Relaxed point defects in B3Si (Imma)

Each is one defect in a periodic cell, named by the atoms that it adds and removes. Nearby atoms may have rearranged, and its site needn't be the most stable one. Unless it was free, the lattice is the bulk crystal's, which may come from another functional.

One interstitial H atom (B96HSi32, charge +1), loosely relaxed in HSE06:
129
Lattice="8.3638 0 6.2051 -8.3638 0 6.2051 0 -12.5555 0" pbc="T T T"
B 0.023 -11.701 1.41
B 0.009 -7.16 1.413
B 0.007 -5.361 1.386
B 0.013 -0.946 1.388
B 2.729 -6.263 2.135
B -2.719 -6.248 2.128
B -2.706 -0.041 2.149
B 2.729 -0.037 2.134
Si -2.073 -9.177 2.558
Si 2.314 -9.419 2.658
B -3.307 -11.24 3.114
B 3.262 -11.166 3.084
Si 0.139 -10.633 3.106
Si 0.134 -8.212 3.133
B -3.264 -7.664 3.069
B 3.274 -7.688 3.081
B -3.252 -4.867 3.116
B 3.266 -4.875 3.117
Si 0.018 -4.345 3.085
Si 0.01 -1.958 3.087
B -3.257 -1.439 3.12
B 3.265 -1.424 3.118
Si -2.25 -3.153 3.505
Si 2.272 -3.148 3.501
H -2.534 -10.335 3.587
B 2.723 -12.549 4.063
B -2.709 -6.296 4.059
B 2.731 -6.302 4.065
B -2.726 -0.031 4.083
B -4.207 -11.67 4.517
B 4.184 -11.635 4.491
B -4.168 -7.217 4.485
B 4.194 -7.214 4.483
B -4.172 -5.416 4.518
B 4.195 -5.415 4.517
B -4.194 -0.908 4.523
B 4.187 -0.877 4.521
B 0.006 -11.631 4.814
B 0.028 -7.212 4.825
B 0.017 -5.416 4.786
B 0.005 -0.878 4.784
B 6.905 -12.551 5.246
B -1.459 -12.547 5.244
B 1.469 -12.546 5.241
B -6.891 -6.31 5.24
B -1.447 -6.308 5.232
B 6.91 -6.307 5.239
B -6.901 -0.006 5.236
B 1.482 -6.299 5.251
Si -6.438 -3.155 5.802
Si 6.45 -3.151 5.804
Si -1.91 -3.148 5.799
Si 1.928 -3.145 5.806
B -7.422 -11.163 6.209
B -0.921 -11.152 6.219
B 0.931 -11.154 6.22
B 7.457 -11.169 6.218
Si -4.169 -10.622 6.198
Si 4.163 -10.616 6.188
Si -4.167 -8.228 6.184
Si 4.156 -8.212 6.185
B -7.429 -7.702 6.216
B -0.912 -7.698 6.217
B 0.944 -7.689 6.23
B 7.445 -7.702 6.213
B -7.43 -4.879 6.187
B -0.916 -4.876 6.182
B 0.935 -4.869 6.191
B 7.448 -4.879 6.185
Si -4.167 -4.347 6.218
Si 4.19 -4.336 6.215
Si -4.184 -1.969 6.227
Si 4.187 -1.952 6.217
B -7.435 -1.43 6.185
B -0.917 -1.422 6.188
B 0.932 -1.419 6.185
B 7.442 -1.426 6.194
Si 6.432 -9.452 6.483
Si -6.431 -9.431 6.58
Si -1.906 -9.423 6.611
Si 1.919 -9.428 6.618
B -6.89 -6.271 7.163
B -1.454 -6.267 7.16
B 1.47 -6.258 7.173
B 6.906 -6.267 7.162
B -6.887 -0.04 7.156
B -1.456 -0.028 7.166
B 1.47 -0.03 7.165
B 6.916 -0.03 7.177
B 0.007 -11.696 7.62
B 0.008 -7.152 7.622
B 0.004 -5.352 7.591
B 0.007 -0.941 7.592
B -4.173 -11.7 7.891
B 4.19 -11.685 7.89
B -4.17 -7.151 7.885
B 4.177 -7.136 7.88
B -4.172 -5.353 7.917
B 4.18 -5.34 7.916
B -4.171 -0.945 7.92
B 4.193 -0.939 7.918
B -2.707 -6.265 8.34
B 2.72 -6.256 8.349
B -2.71 -0.03 8.346
B 2.724 -0.029 8.345
Si -2.255 -9.426 8.905
Si 2.267 -9.424 8.917
B -3.248 -11.153 9.294
B 3.247 -11.16 9.304
Si 0.003 -10.624 9.32
Si 0 -8.229 9.32
B -3.242 -7.694 9.286
B 3.262 -7.695 9.285
B -3.245 -4.873 9.32
B 3.262 -4.872 9.327
Si 0.007 -4.344 9.291
Si -0.007 -1.958 9.29
B -3.248 -1.42 9.327
B 3.258 -1.431 9.315
Si 2.259 -3.151 9.705
Si -2.254 -3.148 9.713
B -2.714 -12.544 10.275
B -2.707 -6.305 10.266
B 2.729 -6.308 10.27
B 2.711 -0.011 10.265
B 0.006 -11.645 11.016
B 0.01 -7.219 11.017
B 0.01 -5.421 10.99
B -0.002 -0.888 10.992

One interstitial H atom (B96HSi32, atomic moments summing to 0.5 μB), relaxed in HSE06:
129
Lattice="8.3638 0 6.2051 -8.3638 0 6.2051 0 -12.5555 0" pbc="T T T"
B -0.007 -11.689 1.417
B -0.01 -7.13 1.417
B -0.012 -5.325 1.38
B -0.01 -0.939 1.38
B 2.711 -6.254 2.142
B -2.714 -6.242 2.144
B -2.712 -0.022 2.146
B 2.713 -0.009 2.14
Si -2.261 -9.41 2.698
Si 2.256 -9.409 2.7
B -3.251 -11.139 3.085
B 3.254 -11.134 3.082
Si 0.001 -10.605 3.114
Si -0.009 -8.214 3.114
B -3.251 -7.678 3.083
B 3.254 -7.686 3.084
B -3.25 -4.854 3.14
B 3.249 -4.866 3.125
Si -0.005 -4.323 3.093
Si -0.014 -1.941 3.093
B -3.25 -1.409 3.141
B 3.249 -1.399 3.123
Si 2.259 -3.131 3.502
Si -2.259 -3.132 3.582
B -2.718 -12.526 4.073
B 2.717 -12.518 4.064
B -2.717 -6.293 4.071
B 2.717 -6.3 4.066
B -4.182 -11.612 4.489
B 4.181 -11.61 4.487
B -4.18 -7.207 4.489
B 4.182 -7.209 4.487
B -4.185 -5.409 4.526
B 4.177 -5.414 4.524
B -4.188 -0.854 4.525
B 4.175 -0.85 4.523
B 0.001 -11.61 4.818
B 0.003 -7.209 4.818
B 0.008 -5.414 4.782
B 0.006 -0.85 4.782
B -6.901 -12.524 5.242
B -1.459 -12.524 5.246
B 1.465 -12.518 5.239
B 6.9 -12.525 5.234
B -6.9 -6.295 5.244
B -1.458 -6.294 5.244
B 1.466 -6.301 5.241
B 6.901 -6.293 5.232
Si 6.442 -3.131 5.723
Si -6.457 -3.132 5.796
Si 1.924 -3.132 5.803
Si -1.92 -3.132 6.003
B -7.442 -11.138 6.224
B -0.923 -11.135 6.227
B 0.929 -11.132 6.221
B 7.434 -11.141 6.222
Si -4.181 -10.601 6.188
Si 4.192 -10.605 6.191
Si -4.19 -8.218 6.189
Si 4.182 -8.214 6.191
B -7.443 -7.68 6.226
B -0.923 -7.685 6.225
B 0.929 -7.685 6.223
B 7.434 -7.679 6.22
B -7.442 -4.861 6.184
B -0.904 -4.875 6.179
B 0.934 -4.865 6.182
B 7.433 -4.854 6.164
Si -4.212 -4.33 6.219
Si 4.196 -4.323 6.213
Si -4.222 -1.933 6.218
Si 4.188 -1.941 6.212
B -7.442 -1.402 6.181
B -0.904 -1.389 6.18
B 0.934 -1.398 6.18
B 7.433 -1.41 6.166
Si -6.45 -9.41 6.609
Si -1.919 -9.409 6.611
Si 1.927 -9.409 6.606
Si 6.444 -9.409 6.607
B -1.458 -6.25 7.169
B 1.47 -6.255 7.165
B -6.909 -6.247 7.17
B 6.896 -6.241 7.159
B -6.907 -0.017 7.168
B -1.456 -0.012 7.171
B 1.472 -0.009 7.163
B 6.897 -0.021 7.161
B 0.008 -11.677 7.624
B 0.005 -7.142 7.624
B 0.01 -5.344 7.59
B 0.013 -0.919 7.59
H -2.091 -3.133 7.755
B -4.186 -11.677 7.886
B 4.193 -11.689 7.889
B -4.189 -7.142 7.886
B 4.189 -7.13 7.889
B -4.194 -5.344 7.92
B 4.193 -5.325 7.925
B -4.191 -0.919 7.92
B 4.195 -0.939 7.925
B -2.725 -6.251 8.339
B 2.726 -6.247 8.342
B -2.723 -0.013 8.341
B 2.728 -0.016 8.34
Si -2.262 -9.41 8.899
Si 2.269 -9.409 8.901
B -3.257 -11.134 9.285
B 3.262 -11.139 9.284
Si 0.009 -10.601 9.322
Si 0.001 -8.218 9.322
B -3.258 -7.684 9.284
B 3.261 -7.681 9.286
B -3.277 -4.874 9.33
B 3.261 -4.861 9.329
Si 0.041 -4.33 9.292
Si 0.032 -1.933 9.292
B -3.276 -1.389 9.332
B 3.261 -1.403 9.327
Si -2.261 -3.131 9.509
Si 2.275 -3.131 9.714
B -2.723 -12.525 10.266
B 2.719 -12.523 10.266
B -2.722 -6.295 10.264
B 2.72 -6.295 10.269
B -0.001 -11.612 11.021
B 0.001 -7.207 11.022
B 0.007 -5.409 10.985
B 0.004 -0.855 10.984

One interstitial H atom (B96HSi32, charge -1), relaxed in HSE06:
129
Lattice="8.3638 0 6.2051 -8.3638 0 6.2051 0 -12.5555 0" pbc="T T T"
B -0.004 -11.686 1.414
B -0.009 -7.132 1.414
B -0.011 -5.331 1.384
B -0.006 -0.932 1.383
B 2.708 -6.256 2.141
B -2.716 -6.243 2.144
B -2.712 -0.022 2.146
B 2.712 -0.006 2.138
Si -2.261 -9.41 2.701
Si 2.258 -9.409 2.696
B -3.248 -11.141 3.088
B 3.254 -11.133 3.082
Si 0.004 -10.605 3.114
Si -0.009 -8.213 3.114
B -3.25 -7.676 3.086
B 3.25 -7.687 3.084
B 3.244 -4.869 3.125
B -3.248 -4.848 3.13
Si -0.025 -4.317 3.089
Si -0.031 -1.947 3.088
B -3.245 -1.414 3.133
B 3.246 -1.396 3.122
Si 2.253 -3.131 3.503
Si -2.259 -3.133 3.609
B -2.716 -12.53 4.074
B 2.717 -12.516 4.064
B -2.717 -6.289 4.072
B 2.715 -6.302 4.067
B -4.179 -11.616 4.49
B 4.181 -11.611 4.487
B -4.179 -7.202 4.491
B 4.18 -7.209 4.488
B -4.181 -5.403 4.527
B 4.173 -5.413 4.524
B -4.182 -0.86 4.527
B 4.172 -0.851 4.523
B 0.003 -11.61 4.818
B 0.003 -7.208 4.818
B 0.011 -5.412 4.782
B 0.009 -0.851 4.782
B -6.902 -12.529 5.24
B -1.455 -12.529 5.248
B 1.467 -12.517 5.238
B 6.899 -12.53 5.233
B -6.903 -6.291 5.242
B -1.456 -6.288 5.246
B 1.467 -6.303 5.241
B 6.898 -6.289 5.232
Si 6.442 -3.131 5.699
Si -6.459 -3.133 5.803
Si 1.93 -3.132 5.803
Si -1.891 -3.13 6.024
B -7.441 -11.139 6.219
B -0.922 -11.138 6.227
B 0.933 -11.132 6.221
B 7.433 -11.142 6.219
Si -4.18 -10.602 6.188
Si 4.192 -10.606 6.191
Si -4.19 -8.216 6.188
Si 4.179 -8.214 6.191
B -7.443 -7.68 6.222
B -0.925 -7.681 6.225
B 0.929 -7.686 6.224
B 7.431 -7.678 6.218
B -7.449 -4.858 6.185
B -0.893 -4.867 6.179
B 0.937 -4.867 6.183
B 7.428 -4.85 6.172
Si -4.207 -4.315 6.221
Si 4.214 -4.317 6.217
Si -4.212 -1.948 6.22
Si 4.208 -1.947 6.217
B -7.447 -1.405 6.183
B -0.891 -1.399 6.18
B 0.939 -1.395 6.181
B 7.43 -1.415 6.175
Si -6.452 -9.41 6.605
Si -1.916 -9.409 6.611
Si 1.925 -9.409 6.609
Si 6.444 -9.409 6.605
B -6.911 -6.25 7.168
B 1.471 -6.258 7.167
B -1.456 -6.245 7.17
B 6.895 -6.242 7.16
B -6.907 -0.014 7.165
B -1.452 -0.017 7.172
B 1.475 -0.007 7.164
B 6.899 -0.02 7.161
B 0.011 -11.678 7.623
B 0.006 -7.142 7.623
B 0.016 -5.345 7.594
B 0.02 -0.918 7.594
H -2.09 -3.133 7.754
B -4.187 -11.677 7.887
B 4.192 -11.686 7.891
B -4.192 -7.141 7.887
B 4.187 -7.132 7.892
B -4.201 -5.345 7.917
B 4.189 -5.331 7.922
B -4.197 -0.918 7.916
B 4.194 -0.932 7.922
B -2.729 -6.246 8.338
B 2.726 -6.249 8.345
B -2.725 -0.018 8.34
B 2.73 -0.013 8.342
Si -2.264 -9.41 8.899
Si 2.271 -9.409 8.906
B -3.256 -11.138 9.285
B 3.263 -11.139 9.289
Si 0.009 -10.603 9.322
Si -0.001 -8.217 9.322
B -3.259 -7.681 9.284
B 3.26 -7.68 9.291
B -3.29 -4.865 9.331
B 3.266 -4.859 9.328
Si 0.031 -4.316 9.29
Si 0.026 -1.947 9.289
B -3.288 -1.397 9.331
B 3.269 -1.406 9.326
Si -2.289 -3.131 9.486
Si 2.277 -3.13 9.707
B -2.725 -12.531 10.264
B 2.722 -12.527 10.268
B -2.726 -6.29 10.263
B 2.721 -6.29 10.27
B -0.002 -11.616 11.019
B -0.002 -7.203 11.02
B 0.001 -5.403 10.984
B 0 -0.861 10.983
